Relaxed surfaces of HfH2 (I4/mmm)

Miller indices refer to the conventional cell with roughly a = 3.5 Å, c = 4.3 Å. A slab's termination, or an adsorbate's site, needn't be the most stable one. Unless it was free, the lattice is the bulk crystal's, which may come from another functional.

A (101) slab (12 H and 6 Hf atoms), relaxed in r2SCAN:
18
Lattice="3.262 0 0 1.4222 2.9357 0 0 0 29.8486" pbc="T T F"
H 0.129 0.081 7.344
Hf 1.718 1.076 8.199
H 3.368 2.11 8.807
H 1.981 1.241 10.161
Hf 3.645 2.284 10.875
H 0.592 0.371 11.548
H 3.881 2.433 12.897
Hf 0.837 0.525 13.57
H 2.465 1.545 14.251
H 1.045 0.655 15.598
Hf 2.673 1.675 16.279
H 4.313 2.703 16.952
H 2.919 1.829 18.3
Hf 4.55 2.851 18.974
H 1.529 0.959 19.688
H 0.143 0.089 21.042
Hf 1.793 1.123 21.65
H 3.381 2.119 22.505

A (213) slab (20 H and 10 Hf atoms), relaxed in r2SCAN:
30
Lattice="3.262 0 0 -1.4222 7.5253 0 0 0 25.0053" pbc="T T F"
H 2.418 2.007 7.378
H 0.985 7.196 7.901
Hf 0.775 0.902 8.018
H 0.891 4.659 8.324
Hf 2.504 3.513 8.802
H 0.874 2.401 9.182
H -0.619 7.384 9.64
Hf 0.995 6.163 9.714
H -0.637 5.022 10.092
H 2.57 2.68 10.638
Hf 0.927 1.409 10.981
H 2.552 0.154 11.192
H 1.079 5.357 11.649
Hf -0.557 4.179 11.974
H 1.068 3.017 12.225
H 1.02 0.46 12.781
Hf 1.223 6.824 13.031
H -0.413 5.645 13.357
H -0.464 3.323 13.813
Hf 1.161 2.068 14.024
H 2.78 0.798 14.368
H 1.303 5.98 14.914
Hf -0.329 4.84 15.291
H 1.285 3.618 15.365
H 1.214 1.076 15.823
Hf 1.424 7.489 16.203
H -0.225 6.344 16.682
Hf 1.313 2.575 16.988
H -0.319 3.806 17.104
H 2.932 1.47 17.627

A (112) slab (20 H and 10 Hf atoms), relaxed in r2SCAN:
30
Lattice="3.262 0 0 0 4.8996 0 0 0 29.5584" pbc="T T F"
H 1.416 1.177 7.384
H 1.416 3.722 7.384
Hf 3.023 0 7.736
Hf 1.536 2.45 9.017
H 3.172 1.267 9.16
H 3.172 3.632 9.16
Hf 0.113 0 10.741
H 1.726 1.262 10.728
H 1.726 3.637 10.728
H 0.257 1.245 12.349
H 0.257 3.655 12.349
Hf 1.884 2.45 12.359
Hf 0.437 0 13.958
H 2.066 1.226 13.977
H 2.066 3.673 13.977
H 0.609 1.224 15.582
Hf 2.238 2.45 15.6
H 0.609 3.676 15.582
Hf 0.791 0 17.199
H 2.418 1.205 17.21
H 2.418 3.695 17.21
H 0.949 1.187 18.831
Hf 2.562 2.45 18.817
H 0.949 3.712 18.831
H 2.765 1.182 20.398
H 2.765 3.717 20.398
Hf 1.139 0 20.542
Hf 2.914 2.45 21.823
H 1.259 1.272 22.174
H 1.259 3.627 22.174
